Relaxed surfaces of HfZr4N6 (C2/m)

Miller indices refer to the conventional cell with roughly a = 5.6 Å, b = 9.7 Å, c = 5.6 Å, beta = 109.5°. A slab's termination, or an adsorbate's site, needn't be the most stable one. Unless it was free, the lattice is the bulk crystal's, which may come from another functional.

A (131) slab with HfN6Zr2 beyond the crystal's formula (Hf10N60Zr38), relaxed in r2SCAN:
108
Lattice="9.0869 0 0 -4.4892 13.6315 0 0 0 24.293" pbc="T T F"
N 6.838 3.742 7.248
N 4.65 10.193 7.396
Zr 2.357 1.146 7.571
Zr 4.811 3.452 7.59
Zr 0.164 7.884 7.629
N -2.213 7.989 7.608
N 0.124 1.126 7.67
N 4.437 1.438 7.697
N 2.128 3.261 7.662
Zr -0.083 3.383 7.658
N 4.746 5.783 7.721
Hf 6.873 5.751 7.75
Zr 4.539 8.021 7.733
N 2.353 8.094 7.698
N 0.056 10.029 7.693
Zr -2.222 10.297 7.693
Zr 2.307 10.276 7.676
N 2.56 12.281 7.74
N -2.383 12.462 7.705
Hf 4.581 12.549 7.724
N -0.104 5.705 7.759
N 2.339 1.151 9.679
Zr 4.664 1.184 9.721
N 0.062 7.967 9.722
Zr -0.135 1.21 9.817
N 0.099 3.419 9.779
Hf 2.302 3.42 9.774
N 4.495 3.426 9.781
Zr 4.53 5.632 9.823
N 2.191 10.232 9.828
N -2.103 10.296 9.789
Zr 2.276 12.514 9.771
N 4.618 12.645 9.837
Zr 0.078 5.697 9.9
N 6.867 5.793 9.876
Zr 2.332 7.932 9.948
N 4.577 7.903 9.859
Zr -2.257 8.024 9.942
Hf 0.063 10.218 9.887
Zr -2.174 12.572 9.881
N 6.818 1.003 10.007
N 2.298 5.653 10.004
N 0.051 12.534 9.999
N 2.352 12.492 12.046
N -0.114 1.103 12.133
Hf 6.824 1.139 12.146
Zr 0.052 3.328 12.086
N 2.309 3.473 12.119
N 4.591 5.692 12.055
Zr 6.83 5.665 12.113
N -2.319 7.929 12.148
N 2.391 7.981 12.145
Hf 4.58 7.955 12.146
Zr -2.257 10.198 12.069
N 0.063 10.356 12.112
Zr 4.598 12.535 12.11
N 4.676 1.176 12.16
Zr 4.561 3.375 12.183
N 6.808 3.419 12.247
N 0.009 5.554 12.181
Zr 2.329 5.712 12.224
Zr 2.329 10.245 12.18
N 4.568 10.219 12.237
N -2.237 12.437 12.174
Zr 0.02 12.582 12.207
N 6.831 1.276 14.286
N 0.021 3.376 14.294
Zr -2.26 7.978 14.345
N -2.226 10.257 14.289
Zr 2.247 3.338 14.412
Hf 0.009 5.692 14.406
Zr 2.329 7.886 14.351
N 4.582 8.008 14.434
N 2.292 10.118 14.417
Zr -0.006 10.214 14.393
Zr 4.697 1.069 14.476
N 4.542 3.265 14.456
Zr 6.883 3.396 14.522
N 2.176 5.615 14.504
N 6.968 5.678 14.465
Zr 4.63 10.278 14.47
Hf -2.229 12.49 14.519
N -0.027 12.491 14.514
N 4.664 12.484 14.512
Zr -0.103 1.095 14.572
N 2.223 1.127 14.614
N 0.01 7.944 14.57
N 0.177 10.206 16.534
Hf 2.287 10.159 16.543
N 0.125 0.841 16.596
N 4.438 1.153 16.623
N 2.455 3.448 16.588
Hf 4.578 3.362 16.569
N 6.6 3.629 16.553
Zr 2.294 5.613 16.6
Zr 6.852 5.634 16.617
N 0.016 5.881 16.6
N -2.281 7.817 16.595
Zr 4.62 7.889 16.56
N 4.413 10.127 16.572
Zr 0.156 12.528 16.635
N -2.055 12.649 16.631
Zr 2.205 1.133 16.722
N 2.286 7.921 16.685
Zr -0.091 8.026 16.664
Zr 4.348 12.458 16.703
N 4.509 5.717 16.897
N 2.321 12.169 17.045

A (131) slab with N12Zr8 beyond the crystal's formula (Hf8N60Zr40), relaxed in r2SCAN:
108
Lattice="9.0869 0 0 -4.4892 13.6315 0 0 0 24.293" pbc="T T F"
N 6.854 3.471 7.335
N 4.592 9.95 7.276
Zr 2.241 0.972 7.59
N 2.291 3.226 7.638
Zr 4.543 3.427 7.619
N -2.256 7.864 7.61
Zr 0.118 7.975 7.579
Zr 2.575 10.375 7.612
Zr 6.859 1.025 7.674
N 4.605 1.307 7.687
N -0.011 1.357 7.72
Zr 0.058 3.497 7.656
N 4.737 5.646 7.696
Zr 4.526 7.912 7.67
N 2.309 8.171 7.662
N -0.083 10.048 7.671
Zr -2.373 10.392 7.662
N 2.424 12.552 7.742
Hf 6.852 5.617 7.772
N -0.12 5.686 7.755
N -2.308 12.482 7.767
N 2.282 1.124 9.666
N 0.05 8.007 9.678
N 6.828 1.028 9.817
Zr 4.556 1.058 9.809
Hf 2.294 3.439 9.842
N 4.447 3.387 9.753
N 0.141 3.461 9.794
Zr 4.515 5.647 9.831
N 4.566 7.874 9.828
N -2.159 10.291 9.77
Hf 0.051 10.275 9.758
N 2.25 10.271 9.766
Zr 2.459 12.429 9.818
Zr 0.006 1.167 9.859
Zr 0.082 5.763 9.902
N 6.858 5.765 9.866
Zr -2.265 8.011 9.899
Zr 2.321 7.988 9.9
Zr -2.311 12.493 9.869
N 2.294 5.675 9.99
N 0.034 12.502 10.039
N 4.631 12.706 10.139
N 4.59 5.693 12.03
N 4.673 1.123 12.096
Hf 6.824 1.139 12.146
Zr 0.022 3.378 12.107
Zr 4.577 3.382 12.078
N 2.299 3.502 12.061
Zr 6.837 5.707 12.106
N -2.322 7.926 12.141
Hf 4.58 7.955 12.146
Zr -2.244 10.16 12.079
N 0.064 10.34 12.121
N 2.335 12.544 12.082
N -0.111 1.156 12.197
N 6.824 3.366 12.211
N 0.009 5.571 12.172
Zr 2.316 5.751 12.214
N 2.394 7.985 12.152
Zr 2.322 10.204 12.187
N -2.227 12.409 12.232
Zr 0.05 12.532 12.186
Zr 4.582 12.528 12.215
N 4.57 10.217 12.263
N 4.528 3.204 14.154
N 0.039 3.408 14.254
N -2.221 10.235 14.303
Zr 4.556 1.112 14.434
Zr 2.383 3.417 14.424
Zr -2.249 7.923 14.393
Zr 2.337 7.9 14.394
Zr -0.01 10.148 14.391
N 2.301 10.145 14.427
Zr 0.006 1.22 14.484
N 6.82 1.251 14.476
Zr 6.701 3.481 14.475
Hf 0.022 5.635 14.535
N 2.232 5.62 14.523
N 6.909 5.639 14.527
N 4.593 8.037 14.465
Zr 4.644 10.263 14.462
N -0.069 12.449 14.499
Hf -2.222 12.471 14.451
N 4.712 12.523 14.54
N 2.28 1.154 14.627
N 0.022 7.903 14.615
N 2.38 3.428 16.526
N 0.193 10.224 16.537
Hf 2.307 10.294 16.521
N 4.572 0.922 16.573
N -0.044 0.972 16.606
Zr 6.79 1.254 16.619
N 6.736 3.358 16.551
Zr 2.445 5.518 16.631
N 0.156 5.862 16.622
N -2.236 7.74 16.631
Zr 4.633 7.998 16.623
N 4.422 10.265 16.597
Zr 0.015 12.414 16.637
Zr 2.321 1.307 16.703
Zr 6.584 5.535 16.681
Zr -0.046 7.935 16.714
N 2.328 8.046 16.683
Zr 4.616 12.483 16.674
N -2.219 12.684 16.655
N 4.567 5.96 17.017
N 2.305 12.439 16.958
